Relaxed structures from a DFT study of one Al atom on free-standing monolayer 1H-MoS2 with Re in place of one Mo

They can include metastable forms and reference structures, such as a clean host or a free molecule. Learned potentials proposed many of the starting structures, and made any amorphous part.

A slab (AlMo26ReS54), relaxed in r2SCAN+rVV10:
82
Lattice="14.2758 8.2421 0 -14.2758 8.2421 0 0 0 17" pbc="T T F"
S -3.183 1.841 6.048
S -4.767 4.581 6.039
S -1.595 4.578 6.045
S 1.587 4.572 6.049
S 4.758 4.577 6.041
S 7.934 4.581 6.042
S -9.523 7.331 6.049
S -6.35 7.328 6.035
S -3.179 7.326 6.035
S -0.004 7.319 6.04
S 3.17 7.322 6.035
S 6.343 7.323 6.035
S 9.516 7.328 6.036
S -7.933 10.075 6.041
S -4.763 10.075 6.035
S -1.596 10.068 6.039
S 1.583 10.066 6.039
S 4.755 10.069 6.035
S 7.921 10.069 6.039
S -3.172 12.821 6.036
S 0.002 12.809 6.048
S 3.166 12.815 6.045
S 6.336 12.822 6.04
S 3.174 1.833 6.056
S -0.008 1.85 6.065
S 12.763 7.37 6.132
S 1.599 15.553 6.064
Re 0.134 0.077 7.617
Mo -1.624 2.766 7.613
Mo 1.597 2.755 7.615
Mo 4.765 2.752 7.603
Mo -6.352 5.499 7.592
Mo -3.179 5.502 7.595
Mo -0.007 5.492 7.6
Mo 3.174 5.498 7.597
Mo 6.343 5.495 7.593
Mo 9.521 5.498 7.599
Mo -11.092 8.249 7.615
Mo -7.927 8.243 7.597
Mo -4.765 8.243 7.591
Mo -1.593 8.238 7.592
Mo 1.585 8.235 7.592
Mo 4.756 8.237 7.591
Mo 7.923 8.235 7.596
Mo 11.048 8.27 7.606
Mo -6.345 10.989 7.593
Mo -3.183 10.987 7.596
Mo -0.008 10.971 7.599
Mo 3.175 10.982 7.595
Mo 6.337 10.986 7.592
Mo 9.496 10.994 7.599
Mo -1.59 13.677 7.606
Mo 1.583 13.697 7.613
Mo 4.753 13.733 7.6
S -4.772 4.587 9.149
S 7.93 4.579 9.147
S -6.345 7.326 9.149
S -3.181 7.33 9.149
S -0.004 7.327 9.148
S 3.172 7.327 9.149
S 6.338 7.324 9.149
S 12.744 7.359 9.104
S -4.765 10.071 9.149
S 1.585 10.06 9.149
S 4.757 10.065 9.149
S 7.913 10.071 9.15
S 6.342 12.818 9.148
S 3.195 1.846 9.171
S -0.008 1.888 9.199
S -1.601 4.598 9.158
S 1.591 4.594 9.158
S 4.763 4.586 9.153
S -9.502 7.324 9.158
S 9.501 7.323 9.165
S -7.923 10.075 9.153
S -1.599 10.061 9.15
S 11.068 10.092 9.168
S -3.185 12.81 9.165
S -0.003 12.783 9.168
S 3.181 12.8 9.158
S 1.631 15.534 9.199
Al 14.23 8.217 10.965

A slab (AlMo26ReS54), relaxed in r2SCAN+rVV10:
82
Lattice="14.2758 8.2421 0 -14.2758 8.2421 0 0 0 17" pbc="T T F"
S -12.605 7.281 6.047
S 1.564 4.536 6.101
S -7.923 4.574 6.099
S -4.763 4.597 6.101
S -1.599 4.582 6.088
S 4.746 4.566 6.101
S 7.935 4.592 6.115
S -9.488 7.32 6.106
S -6.329 7.339 6.1
S -3.169 7.341 6.1
S -0.009 7.316 6.107
S 3.15 7.306 6.1
S 6.321 7.316 6.101
S 9.484 7.326 6.092
S -11.107 10.053 6.105
S -7.921 10.08 6.103
S -4.739 10.098 6.113
S -1.581 10.09 6.119
S 1.57 10.074 6.112
S 4.742 10.061 6.102
S 7.903 10.065 6.105
S 11.053 10.096 6.102
S 0.005 12.846 6.144
S 3.19 12.811 6.109
S -3.146 12.86 6.141
S -0.05 1.732 6.177
S 12.721 7.407 6.204
Mo 1.576 2.711 7.659
Mo -1.682 2.786 7.665
Mo -9.494 5.486 7.66
Mo -6.342 5.506 7.654
Mo -3.166 5.512 7.657
Mo -0.014 5.473 7.657
Mo 3.152 5.471 7.655
Mo 6.327 5.492 7.66
Mo 9.51 5.525 7.678
Mo -11.083 8.209 7.668
Mo -7.911 8.248 7.658
Mo -1.588 8.242 7.666
Mo 1.576 8.231 7.66
Mo 4.736 8.226 7.656
Mo 7.901 8.226 7.665
Mo -4.748 8.256 7.661
Mo 10.977 8.299 7.672
Mo -9.52 10.977 7.657
Mo -6.339 11 7.665
Mo -3.154 11.001 7.68
Mo -0.001 10.989 7.679
Mo 3.169 10.98 7.663
Mo 6.329 10.983 7.656
Mo 9.482 11.007 7.659
Mo -1.575 13.769 7.701
Mo 1.643 13.765 7.675
Re 0.223 16.337 7.677
S -0.039 1.753 9.157
S -3.234 1.871 9.229
S 1.567 4.54 9.211
S -7.917 4.573 9.213
S -4.766 4.601 9.21
S -1.599 4.59 9.231
S 4.741 4.566 9.211
S 7.915 4.586 9.219
S -9.479 7.319 9.216
S -6.332 7.334 9.214
S -3.172 7.333 9.22
S -0.005 7.308 9.213
S 3.153 7.302 9.212
S 6.313 7.317 9.219
S 12.719 7.448 9.189
S -11.103 10.062 9.217
S -7.927 10.077 9.216
S -4.756 10.083 9.222
S -1.582 10.062 9.234
S 1.588 10.058 9.222
S 4.749 10.058 9.214
S 7.899 10.072 9.213
S 3.209 12.805 9.222
S -12.585 7.288 9.309
S 9.465 7.338 9.257
S -3.182 12.842 9.254
S 0.042 12.824 9.253
Al -1.528 13.885 10.953

A slab (AlMo26ReS54), relaxed in r2SCAN+rVV10:
82
Lattice="14.2758 8.2421 0 -14.2758 8.2421 0 0 0 17" pbc="T T F"
S -3.158 1.832 6.045
S 3.156 1.832 6.045
S -0.001 1.913 5.99
S -4.765 4.577 6.037
S -1.592 4.597 6.043
S 1.59 4.597 6.044
S 4.763 4.577 6.037
S -9.554 7.33 6.043
S -6.366 7.323 6.038
S -3.188 7.326 6.038
S -0.001 7.33 6.041
S 3.186 7.326 6.038
S 6.364 7.323 6.038
S 9.552 7.33 6.043
S -7.944 10.071 6.042
S -4.771 10.067 6.04
S -1.602 10.054 6.047
S 1.6 10.054 6.047
S 4.769 10.067 6.04
S 7.941 10.071 6.042
S -6.334 12.821 6.045
S -3.174 12.803 6.037
S 3.171 12.803 6.038
S 6.332 12.821 6.045
S -0.001 12.765 6.056
S -1.496 15.555 6.129
S 1.494 15.555 6.129
Re -0.001 0.248 7.613
Mo -4.75 2.751 7.598
Mo -1.564 2.773 7.605
Mo 1.562 2.774 7.606
Mo 4.748 2.751 7.598
Mo -6.354 5.492 7.594
Mo -3.184 5.5 7.595
Mo -0.001 5.509 7.598
Mo 3.182 5.5 7.595
Mo 6.351 5.492 7.594
Mo -7.951 8.239 7.597
Mo -4.778 8.238 7.595
Mo -1.599 8.23 7.598
Mo 1.597 8.23 7.598
Mo 4.775 8.238 7.595
Mo 7.949 8.239 7.597
Mo -11.118 8.252 7.603
Mo 11.116 8.252 7.602
Mo -0.001 10.938 7.602
Mo -6.351 10.984 7.597
Mo -3.195 10.98 7.606
Mo 3.192 10.98 7.606
Mo 6.348 10.984 7.597
Mo -1.589 13.618 7.62
Mo 1.586 13.618 7.62
Mo -4.742 13.737 7.603
Mo 4.74 13.737 7.604
S -6.342 12.819 9.149
S 6.34 12.819 9.149
S -1.51 15.567 9.106
S 1.507 15.567 9.107
S -3.169 1.843 9.158
S 3.167 1.843 9.158
S -0.001 1.929 9.236
S -4.766 4.581 9.152
S -1.595 4.605 9.154
S 1.592 4.606 9.154
S 4.764 4.581 9.153
S -9.539 7.332 9.157
S -6.363 7.321 9.151
S -3.191 7.324 9.152
S -0.001 7.329 9.153
S 3.189 7.324 9.152
S 6.361 7.321 9.151
S 9.537 7.332 9.157
S -1.606 10.041 9.156
S 1.604 10.041 9.156
S -7.941 10.072 9.151
S -4.778 10.06 9.157
S 4.776 10.06 9.157
S 7.939 10.072 9.151
S -0.001 12.741 9.189
S -3.196 12.796 9.188
S 3.194 12.795 9.188
Al -0.001 14.773 11.01

A slab (AlMo26ReS54), relaxed in r2SCAN+rVV10:
82
Lattice="14.2758 8.2421 0 -14.2758 8.2421 0 0 0 17" pbc="T T F"
S 0.004 2.118 6.815
S 3.183 1.876 6.948
S -7.822 4.564 6.932
S -4.714 4.607 6.939
S 4.721 4.611 6.939
S 7.825 4.562 6.931
S -1.593 4.692 6.933
S 1.602 4.702 6.929
S -9.464 7.317 6.939
S -6.331 7.326 6.935
S 6.334 7.328 6.934
S 9.462 7.311 6.938
S -3.167 7.384 6.937
S 0.003 7.401 6.941
S 3.172 7.389 6.936
S -4.82 10.045 6.937
S 4.825 10.049 6.937
S -7.956 10.071 6.942
S -1.587 10.127 6.947
S 1.591 10.13 6.947
S 7.963 10.071 6.944
S -3.417 12.709 6.855
S 3.417 12.714 6.856
S -3.169 1.866 6.951
S 0.001 12.954 6.993
S -1.729 15.477 6.967
S 1.727 15.48 6.965
Al 0.098 0.766 8.5
Mo -4.737 2.774 8.5
Mo 4.748 2.778 8.5
Mo -1.634 2.895 8.5
Mo 1.65 2.911 8.5
Mo 9.389 5.446 8.5
Mo -9.389 5.451 8.5
Mo -6.287 5.504 8.5
Mo 6.292 5.506 8.5
Mo -3.158 5.572 8.5
Mo 0.005 5.582 8.5
Mo 3.166 5.577 8.5
Mo -7.908 8.235 8.5
Mo -4.773 8.244 8.5
Mo 4.778 8.248 8.5
Mo 7.911 8.232 8.5
Mo -11.008 8.289 8.5
Mo -1.588 8.304 8.5
Mo 1.593 8.306 8.5
Mo 11.005 8.28 8.5
Mo -6.396 10.983 8.5
Mo -3.254 10.958 8.5
Mo 0.001 11.037 8.5
Mo 3.257 10.963 8.5
Mo 6.401 10.985 8.5
Mo -2.023 13.553 8.5
Mo 2.02 13.558 8.5
Re -0.006 14.915 8.5
S -3.169 1.866 10.049
S 0.001 12.954 10.007
S -1.73 15.477 10.033
S 1.727 15.48 10.035
S 3.183 1.876 10.052
S -7.822 4.564 10.068
S -4.714 4.607 10.061
S 4.721 4.611 10.061
S 7.825 4.563 10.069
S -1.593 4.692 10.068
S 1.602 4.702 10.071
S -9.464 7.317 10.061
S -6.331 7.326 10.065
S 6.334 7.328 10.066
S 9.462 7.311 10.062
S -3.167 7.384 10.064
S 0.003 7.4 10.059
S 3.172 7.389 10.064
S -4.82 10.045 10.064
S 4.825 10.049 10.063
S -7.956 10.071 10.058
S -1.587 10.127 10.053
S 1.591 10.13 10.053
S 7.963 10.071 10.057
S -3.417 12.709 10.145
S 3.417 12.714 10.145
S 0.004 2.118 10.185

A slab (AlMo26ReS54), relaxed in r2SCAN+rVV10:
82
Lattice="14.2758 8.2421 0 -14.2758 8.2421 0 0 0 17" pbc="T T F"
S -0.001 2.12 6.813
S -3.177 1.871 6.949
S 3.175 1.872 6.949
S -7.825 4.564 6.931
S -4.719 4.609 6.939
S 4.717 4.61 6.939
S 7.822 4.564 6.932
S -1.599 4.697 6.93
S 1.597 4.698 6.93
S -9.465 7.315 6.939
S -6.334 7.327 6.934
S 6.332 7.328 6.935
S 9.462 7.314 6.939
S -3.171 7.387 6.936
S -0.001 7.401 6.941
S 3.169 7.388 6.936
S -4.824 10.047 6.936
S 4.821 10.048 6.936
S -7.961 10.072 6.943
S -1.59 10.129 6.947
S 1.588 10.129 6.947
S 7.959 10.072 6.943
S -3.418 12.712 6.855
S 3.416 12.712 6.855
S -0.001 12.955 6.993
S -1.73 15.478 6.967
S 1.726 15.479 6.966
Al 0.007 0.77 8.5
Mo -4.743 2.776 8.5
Mo 4.741 2.777 8.5
Mo -1.642 2.903 8.5
Mo 1.641 2.905 8.5
Mo -9.39 5.449 8.5
Mo 9.388 5.449 8.5
Mo -6.291 5.506 8.5
Mo 6.289 5.506 8.5
Mo -3.163 5.575 8.5
Mo -0.001 5.583 8.5
Mo 3.161 5.575 8.5
Mo -7.911 8.234 8.5
Mo -4.777 8.247 8.5
Mo 4.775 8.247 8.5
Mo 7.908 8.234 8.5
Mo -11.009 8.286 8.5
Mo -1.591 8.306 8.5
Mo 1.589 8.306 8.5
Mo 11.006 8.285 8.5
Mo -6.4 10.984 8.5
Mo -3.257 10.961 8.5
Mo -0.001 11.038 8.5
Mo 3.254 10.961 8.5
Mo 6.397 10.984 8.5
Mo -2.023 13.556 8.5
Mo 2.02 13.557 8.5
Re -0.002 14.916 8.5
S -0.001 12.955 10.008
S -1.729 15.479 10.034
S 1.727 15.479 10.035
S -3.176 1.871 10.05
S 3.175 1.872 10.051
S -7.824 4.564 10.068
S -4.719 4.609 10.061
S 4.717 4.61 10.061
S 7.822 4.564 10.069
S -1.599 4.698 10.069
S 1.597 4.698 10.069
S -9.465 7.315 10.061
S -6.334 7.327 10.065
S 6.332 7.327 10.065
S 9.462 7.314 10.062
S -3.171 7.387 10.063
S -0.001 7.401 10.058
S 3.169 7.388 10.063
S -4.824 10.047 10.064
S 4.821 10.048 10.063
S -7.961 10.072 10.057
S -1.59 10.129 10.053
S 1.588 10.129 10.053
S 7.959 10.072 10.057
S -3.418 12.712 10.145
S 3.416 12.712 10.145
S -0.001 2.12 10.187

A slab (AlMo26ReS54), relaxed in r2SCAN+rVV10:
82
Lattice="14.2758 8.2421 0 -14.2758 8.2421 0 0 0 17" pbc="T T F"
S 12.46 7.198 6.549
S 9.434 7.311 6.704
S -3.23 12.763 6.704
S -3.155 1.883 6.761
S 0.031 1.957 6.79
S 4.726 4.54 6.823
S -4.772 4.582 6.761
S -1.584 4.57 6.81
S 7.881 4.554 6.763
S -12.571 7.298 6.79
S -6.372 7.327 6.783
S -3.185 7.33 6.759
S -0.006 7.315 6.776
S 3.156 7.309 6.783
S 6.309 7.304 6.763
S -7.985 10.072 6.823
S -4.799 10.06 6.763
S -1.596 10.07 6.753
S 1.578 10.066 6.761
S 4.752 10.067 6.759
S 7.919 10.074 6.752
S 0.049 12.817 6.761
S 3.162 12.833 6.809
S 6.329 12.828 6.775
S 1.583 4.541 6.864
S -9.555 7.349 6.863
S 3.123 1.808 6.956
Re 14.134 8.166 7.764
Mo 11.038 8.229 8.221
Mo -1.633 13.693 8.221
Mo -6.351 5.487 8.33
Mo -3.193 5.509 8.322
Mo 6.326 5.488 8.341
Mo 9.489 5.483 8.281
Mo -4.77 8.24 8.324
Mo -1.597 8.248 8.317
Mo 1.573 8.247 8.33
Mo 4.747 8.239 8.324
Mo 7.904 8.231 8.301
Mo -6.364 10.983 8.341
Mo -3.199 10.978 8.301
Mo -0.01 10.989 8.311
Mo 3.171 10.971 8.321
Mo 6.341 10.983 8.316
Mo 9.509 10.987 8.311
Mo 4.748 2.745 8.427
Mo -1.573 2.762 8.399
Mo -0.01 5.519 8.367
Mo 3.17 5.508 8.374
Mo -7.924 8.24 8.373
Mo 1.602 13.747 8.398
Mo 4.771 13.722 8.366
Mo 1.555 2.78 8.512
Mo -11.094 8.204 8.511
S 12.787 7.387 9.598
S 9.515 7.319 9.829
S -3.183 12.83 9.829
S -4.766 4.566 9.878
S -1.641 4.644 9.898
S 4.765 4.607 9.941
S 7.937 4.586 9.879
S -6.322 7.31 9.898
S -3.182 7.34 9.877
S 6.338 7.331 9.88
S -0.02 7.362 9.898
S 3.166 7.36 9.899
S 11.075 10.029 9.852
S -7.907 10.071 9.941
S -4.761 10.072 9.88
S -1.605 10.084 9.864
S 1.568 10.08 9.879
S 4.762 10.065 9.877
S 7.927 10.059 9.863
S 3.197 12.747 9.897
S -0.056 12.825 9.853
S 6.362 12.792 9.898
S 3.192 1.846 10.034
S 1.596 4.682 9.958
S -9.427 7.29 9.957
Al 0.523 0.305 10.05
S -0.064 2.337 10.451
S 1.989 15.266 10.45
